Relaxed structures: amorphous In42Sn40W18 oxide

A learned potential made each cell by melting and quenching, and DFT then relaxed it at 0 K.

A cell of the glass, with its volume free (In14O65Sn13W6), relaxed in r2SCAN+rVV10:
98
Lattice="10.99 0 0 0 10.99 0 0 0 10.99" pbc="T T T"
O 0.782 3.358 0.26
O 7.644 7.907 0.272
W 7.143 2.093 0.516
O 5.507 9.53 0.49
O 0.884 9.26 0.57
O 5.214 1.533 0.658
In 4.239 3.591 0.819
O 3.226 10.953 0.85
In 10.569 1.74 0.935
O 2.921 5.404 1.235
O 3.054 8.329 1.362
O 7.237 0.38 1.769
Sn 1.339 4.317 1.949
W 1.818 10.039 1.864
O 1.056 0.682 2.021
O 7.429 5.774 2.043
Sn 5.037 10.823 2.016
O 7.654 2.794 2.079
O 2.754 2.994 2.32
In 7.313 7.887 2.33
O 10.549 3.456 2.528
O 5.385 4.052 2.51
O 5.044 6.827 2.59
Sn 2.978 6.895 2.663
O 9.649 0.925 2.911
In 8.609 4.396 3.052
O 8.868 9.175 3.101
O 1.186 6.037 3.159
O 6.273 9.553 3.187
O 3.348 10.264 3.183
W 8.224 10.837 3.253
O 1.098 9.202 3.368
O 5.062 1.122 3.582
In 2.973 1.446 3.659
W 5.623 5.357 3.667
O 9.392 5.988 4.247
Sn 10.7 2.359 4.349
O 6.684 7.083 4.412
O 3.258 7.857 4.411
O 1.176 1.13 4.643
O 8.846 3.05 4.609
O 4.099 5.242 4.596
O 6.973 4.752 4.757
In 5.232 8.543 4.754
O 7.905 0.37 4.9
O 0.88 4.002 4.866
Sn 0.217 5.993 5.12
O 3.65 2.572 5.311
Sn 1.882 9.107 5.257
O 0.196 8.021 5.744
Sn 8.044 6.316 5.849
In 4.943 1.044 5.911
O 6.452 2.421 5.871
Sn 2.814 4.162 6.038
O 5.331 10.011 6.109
O 2.716 10.788 6.082
O 10.121 1.709 6.18
W 8.169 2.23 6.302
O 1.894 5.919 6.256
O 8.362 8.209 6.319
O 4.821 7.437 6.732
O 9.877 5.78 6.827
In 1.14 1.055 6.886
O 2.481 8.533 7.107
O 1.925 2.966 7.354
O 8.354 3.665 7.368
O 4.299 4.798 7.435
Sn 9.843 8.756 7.445
O 7.975 0.934 7.515
O 6.886 5.965 7.52
Sn 4.102 9.616 7.684
O 10.842 10.513 7.673
O 4.588 0.575 8.069
W 5.132 6.265 8.056
In 1.639 6.846 8.141
Sn 9.874 4.539 8.48
O 10.522 2.656 8.776
O 0.13 8.07 8.827
O 0.842 5.029 8.898
O 5.564 8.7 8.907
O 8.648 9.551 8.917
In 9.22 0.774 9.106
O 1.727 1.023 9.119
O 3.477 6.841 9.058
Sn 1.487 3.105 9.333
O 3.051 9.681 9.484
In 0.894 10.005 9.575
In 3.732 0.865 9.946
O 5.592 6.2 9.936
O 3.381 3.001 10.052
O 9.111 5.329 10.051
Sn 7.048 9.466 10.088
O 7.239 0.519 10.217
O 10.429 0.187 10.604
In 4.126 8.162 10.574
O 8.819 2.348 10.808
O 6.372 3.645 10.867
In 7.354 5.752 10.853

A cell of the glass, with its volume free (In14O67Sn14W6), relaxed in r2SCAN+rVV10:
101
Lattice="10.9918 0 0 0 10.9918 0 0 0 10.9918" pbc="T T T"
O 0.315 1.23 0.363
O 3.875 7.089 0.508
Sn 7.371 8.675 0.476
O 9.274 7.942 0.674
O 5.344 9.315 0.741
O 8.937 2.255 0.839
In 5.182 5.328 0.815
O 9.228 5.039 0.949
W 0.004 5.369 1.154
O 3.02 1.731 1.256
O 6.248 3.461 1.277
Sn 1.951 10.918 1.294
O 6.547 7.014 1.433
Sn 9.649 0.494 1.51
O 8.125 10.255 1.475
O 1.125 4.053 1.563
O 0.125 10.03 1.578
Sn 5.005 1.916 1.783
W 4.397 8.183 1.846
O 3.522 4.953 2.186
In 8.282 3.675 2.271
O 2.962 9.103 2.28
O 0.168 6.491 2.537
In 10.269 8.373 2.474
O 4.803 0.292 2.83
O 5.966 8.846 3.067
O 4.689 6.837 3.209
O 1.886 0.428 3.292
O 10.224 3.882 3.356
O 9.771 0.786 3.485
O 4.478 2.947 3.491
O 7.236 5.088 3.538
Sn 6.829 7.036 3.542
O 7.434 2.263 3.569
O 8.669 8.009 3.729
W 3.283 5.284 3.921
O 0.377 8.985 4.167
In 2.892 1.954 4.342
O 1.928 4.075 4.343
O 2.329 6.723 4.312
Sn 5.467 10.264 4.354
Sn 0.35 10.966 4.511
In 6.132 3.686 4.613
O 7.364 10.48 4.859
W 10.886 3.745 5.024
Sn 8.299 1.276 5.14
O 0.799 1.972 5.079
O 4.606 5.076 5.17
O 4.21 0.417 5.516
O 10.875 5.492 5.531
In 0.763 7.432 5.524
O 6.995 7.424 5.501
O 9.341 2.966 5.635
Sn 8.527 8.849 5.615
O 4.723 8.916 5.702
O 9.785 10.65 5.784
O 6.438 2.181 5.957
O 3.268 2.689 6.358
O 1.475 10.876 6.352
O 10.121 8.187 6.673
O 2.168 8.271 6.816
Sn 3.315 9.908 6.771
O 0.562 3.515 6.972
Sn 4.893 1.704 7.132
O 8.227 0.765 7.168
In 5.749 7.641 7.178
O 7.378 9.172 7.325
Sn 1.671 1.867 7.431
O 7.126 5.686 7.516
In 10.96 10.008 7.679
O 3.315 0.577 8.042
O 5.925 0.423 8.317
O 5.31 3.207 8.408
O 2.139 5.721 8.358
O 4.572 6.409 8.364
O 4.275 9.036 8.416
O 0.061 1.122 8.46
In 0.317 4.875 8.45
W 7.731 10.666 8.5
Sn 3.82 4.562 8.663
O 9.706 6.097 8.764
O 2.44 3.011 8.908
In 2.702 7.659 8.862
O 9.327 9.772 9.041
W 7.864 5.564 9.089
O 0.893 8.723 9.114
O 8.532 3.704 9.236
O 8.245 1.1 9.727
O 7.631 7.234 9.775
In 10.19 7.881 9.841
Sn 9.967 2.17 9.944
O 6.782 9.735 9.856
In 4.666 10.551 9.949
In 6.707 2.715 10.08
O 0.146 3.759 10.189
O 6.485 4.923 10.159
O 3.778 4.342 10.634
O 2.779 10.21 10.687
O 0.591 6.366 10.771
O 5.461 1.28 10.926
In 2.096 3.064 10.981

A cell of the glass, with its volume free (In14O65Sn13W6), relaxed in r2SCAN+rVV10:
98
Lattice="11.0285 0 0 0 11.0285 0 0 0 11.0285" pbc="T T T"
Sn 10.935 5.079 0.299
O 4.279 10.878 0.254
W 8.669 9.327 0.393
W 0.589 2.115 0.51
O 4.444 3.009 0.554
O 10.024 3.304 0.876
O 4.971 8.401 0.853
In 3.268 4.709 1.029
W 1.41 8.242 0.981
O 1.38 3.88 1.152
O 8.098 7.869 1.304
O 9.283 10.723 1.32
Sn 6.177 6.939 1.361
In 6.093 3.5 1.706
O 10.835 8.692 1.663
O 1.891 6.522 1.849
O 5.035 5.363 1.867
O 0.443 1.175 2.023
O 7.782 2.323 2.001
O 2.397 9.184 2.098
In 4.353 10.038 2.134
O 10.412 5.434 2.319
Sn 9.11 3.793 2.584
O 7.496 4.941 2.748
O 3.507 0.856 2.847
O 6.248 10.4 2.916
In 10.542 10.506 3.008
O 3.092 3.712 3.218
O 6.371 7.389 3.288
In 7.385 1.004 3.5
O 5.552 2.437 3.564
Sn 0.96 5.946 3.579
W 3.721 2.231 3.942
O 8.678 10.298 3.936
O 4.179 8.983 4.039
O 9.469 2.642 4.147
Sn 7.148 9.042 4.111
O 2.72 6.477 4.46
In 6.991 5.838 4.668
O 11.019 7.265 4.752
O 0.261 11.018 4.801
O 2.226 1.692 4.994
O 0.551 4.565 4.973
In 0.328 2.361 5.199
W 3.788 7.723 5.202
O 8.022 7.596 5.305
O 8.905 4.973 5.437
O 7.446 1.368 5.551
O 5.292 6.891 5.656
O 4.311 2.266 5.878
O 6.533 4.133 5.855
O 6.438 9.684 5.888
Sn 8.343 3.118 6.059
Sn 10.436 6.006 6.166
O 9.877 1.854 6.596
O 3.02 8.57 6.551
In 10.824 10.123 6.575
O 8.852 9.868 7.065
Sn 7.268 0.142 7.154
In 2.76 1.366 7.159
Sn 5.101 3.557 7.171
Sn 7.51 8.251 7.158
O 1.223 2.908 7.292
O 3.922 5.218 7.463
O 9.162 6.955 7.642
O 1.262 0.059 7.674
O 6.287 1.893 7.729
O 0.496 5.777 7.841
O 0.551 8.547 7.825
O 6.533 6.685 7.974
O 8.623 3.694 8.073
O 6.621 9.665 8.392
In 10.51 2.378 8.491
In 2.103 4.431 8.493
In 2.403 9.431 8.47
O 3.671 2.747 8.596
O 3.842 0.051 8.676
O 8.43 1.184 8.829
O 6.101 4.077 8.855
Sn 10.655 7.295 9.038
In 7.838 5.461 9.138
Sn 4.777 6.276 9.052
O 4.033 8.117 9.082
W 7.251 2.484 9.39
O 0.494 3.749 9.835
O 9.624 8.826 9.969
In 5.234 9.566 9.995
O 3.249 5.409 10.065
Sn 4.062 1.518 10.239
O 9.518 5.978 10.199
O 10.67 1.262 10.28
O 6.141 1.464 10.327
O 6.301 6.29 10.489
O 1.686 9.181 10.521
O 7.781 3.653 10.654
O 0.823 6.799 10.657
O 2.176 1.652 10.871
O 7.163 9.979 10.863

A cell of the glass, with its volume free (In14O67Sn14W6), relaxed in r2SCAN+rVV10:
101
Lattice="11.1047 0 0 0 11.1047 0 0 0 11.1047" pbc="T T T"
Sn 8.548 9.145 0.022
Sn 9.147 5.812 0.141
O 4.674 8.109 0.221
O 0.285 10.927 0.175
O 2.845 1.909 0.305
O 1.868 4.461 0.286
O 7.586 7.321 0.333
O 10.098 7.727 0.258
O 1.628 7.534 0.41
O 4.395 5.597 0.849
O 7.326 4.934 0.856
O 4.997 2.838 1.267
O 4.791 10.81 1.297
Sn 6.973 3.066 1.481
In 0.333 3.816 1.525
O 10.465 1.833 1.587
In 3.29 7.145 1.607
O 9.522 10.075 1.636
O 10.411 5.632 1.753
Sn 0.14 7.48 1.947
O 6.895 9.343 2.034
W 0.181 10.958 2.025
Sn 3.675 1.439 2.063
O 1.744 0.69 2.448
O 7.617 1.472 2.445
O 0.895 9.36 2.43
W 5.357 9.874 2.817
O 1.82 6.856 3.045
O 4.328 8.448 3.019
O 9.771 7.914 3.215
O 7.798 3.928 3.349
In 9.315 2.153 3.427
In 8.542 9.648 3.415
O 3.197 2.722 3.522
O 4.327 0.248 3.619
O 10.987 3.569 3.562
O 5.149 5.155 3.553
O 10.316 0.175 3.719
O 7.512 6.807 4.23
W 6.802 5.186 4.277
O 6.436 10.108 4.349
In 3.773 4.26 4.936
In 2.973 1.197 5.09
O 1.729 4.962 5.06
In 2.083 7.129 5.143
In 9.503 7.302 5.171
O 9.636 2.709 5.428
W 0.297 3.851 5.422
O 8.887 9.423 5.431
O 1.249 2.357 5.6
O 10.193 5.368 5.569
In 10.887 10.152 5.591
O 0.338 8.104 5.671
O 1.778 10.708 5.724
O 6.571 4.693 5.922
O 7.478 1.016 5.985
O 3.898 6.063 5.978
O 4.017 2.669 6.154
Sn 6.189 10.445 6.275
O 3.188 8.42 6.4
O 4.369 0.036 6.621
O 6.001 8.4 6.652
O 10.209 0.6 6.807
W 8.853 1.766 6.875
O 8.568 6.973 6.998
O 0.179 3.958 7.364
Sn 2.681 10.039 7.397
O 8.532 3.597 7.459
Sn 4.415 7.245 7.516
In 9.678 5.4 7.737
O 7.132 10.322 7.996
In 4.192 1.988 8.07
Sn 7.49 8.209 8.079
O 6.228 2.055 8.293
O 2.545 0.676 8.392
O 8.761 1.467 8.698
O 4.212 9.219 8.736
O 1.252 9.295 8.652
O 3.042 6.659 8.882
O 5.977 7.039 8.883
In 7.175 3.776 9.043
O 3.05 3.414 9.141
O 0.151 6.014 9.161
O 8.956 8.655 9.246
In 0.979 4.006 9.366
O 8.319 5.523 9.422
Sn 6.997 0.587 9.548
Sn 1.379 7.532 9.533
O 0.411 2.005 9.714
O 4.973 0.488 9.903
O 5.439 4.554 9.895
Sn 1.765 0.669 10.209
O 6.492 9.661 10.435
W 4.61 9.78 10.43
O 8.503 0.026 10.73
In 9.673 1.787 10.685
O 7.493 2.427 10.728
O 10.131 3.96 10.848
Sn 5.961 6.311 10.847
O 2.873 10.209 10.859
Sn 3.775 3.876 10.965

A cell of the glass, with its volume free (In14O65Sn13W6), relaxed in r2SCAN+rVV10:
98
Lattice="10.8752 0 0 0 10.8752 0 0 0 10.8752" pbc="T T T"
Sn 0.713 4.207 0.032
O 7.549 6.156 0.103
O 7.335 10.782 0.146
O 5.4 1.59 0.215
Sn 3.382 1.773 0.454
W 7.163 1.612 0.678
O 3.945 3.802 0.706
In 10.867 0.966 0.778
O 4.906 6.296 0.797
W 6.348 7.636 1.065
In 9.934 8.059 1.069
O 1.581 2.7 1.183
O 1.293 5.612 1.279
O 8.924 1.692 1.535
O 6.894 3.629 1.451
O 7.903 8.313 1.642
In 8.451 4.987 1.669
O 2.822 8.433 1.749
O 10.292 9.963 1.817
Sn 5.243 4.673 1.928
O 5.379 8.815 2.049
O 9.73 6.49 2.332
O 3.57 1.361 2.398
O 10.156 3.909 2.388
O 6.529 1.356 2.652
O 6.631 6.119 2.682
O 0.347 1.237 2.946
Sn 0.464 5.494 3.076
Sn 2.049 2.382 3.179
In 5.799 10.41 3.296
Sn 9.511 2.268 3.471
W 2.971 8.374 3.498
O 1.437 9.861 3.661
W 10.456 10.132 3.7
O 4.844 3.958 3.778
O 2.02 4.327 3.796
O 1.448 7.226 3.755
O 4.114 7.005 3.868
O 8.962 0.34 3.961
O 3.9 9.868 4.051
O 8.004 3.352 4.234
O 10.013 8.552 4.311
Sn 6.197 2.571 4.392
In 6.298 6.951 4.627
O 6.518 9.009 4.785
O 2.302 1.794 5.02
O 10.557 5.819 4.974
O 5.781 0.744 5.097
O 10.523 2.961 5.06
In 3.36 4.999 5.352
In 2.417 10.728 5.551
O 0.037 10.838 5.556
Sn 0.681 7.411 5.678
O 2.452 8.635 5.658
O 7.547 5.675 5.755
In 9.287 4.474 5.921
O 4.936 6.204 6.249
O 5.977 3.244 6.284
Sn 6.359 10.228 6.443
O 2.108 6.283 6.545
In 1.201 2.794 6.625
O 8.378 10.068 6.716
O 3.124 3.553 6.805
O 10.69 8.681 6.944
O 3.579 0.362 7.203
W 9.967 10.808 7.217
Sn 6.312 5.039 7.258
In 3.603 7.733 7.327
O 10.547 3.854 7.537
O 0.919 0.898 7.65
O 9.174 1.512 7.551
O 5.353 8.959 7.576
In 4.63 2.273 7.682
O 6.23 0.706 7.986
O 8.118 4.49 8.178
O 10.036 6.468 8.254
O 7.09 6.681 8.358
O 2.001 9.031 8.545
O 5.24 4.173 8.692
Sn 2.406 0.177 8.867
Sn 9.337 3.054 8.921
Sn 0.057 8.25 8.885
O 10.191 10.193 8.933
O 3.272 1.983 9.343
W 8.526 6.218 9.322
O 3.702 7.032 9.278
O 1.833 4.63 9.41
In 5.845 10.178 9.463
In 3.769 5.061 9.855
O 9.115 7.914 9.974
O 7.81 2.396 10.052
O 3.918 10.202 10.132
O 10.741 2.439 10.164
O 6.141 8.329 10.333
O 9.562 4.786 10.359
In 2.863 8.414 10.556
O 0.772 8.031 10.714
O 1.752 0.292 10.826
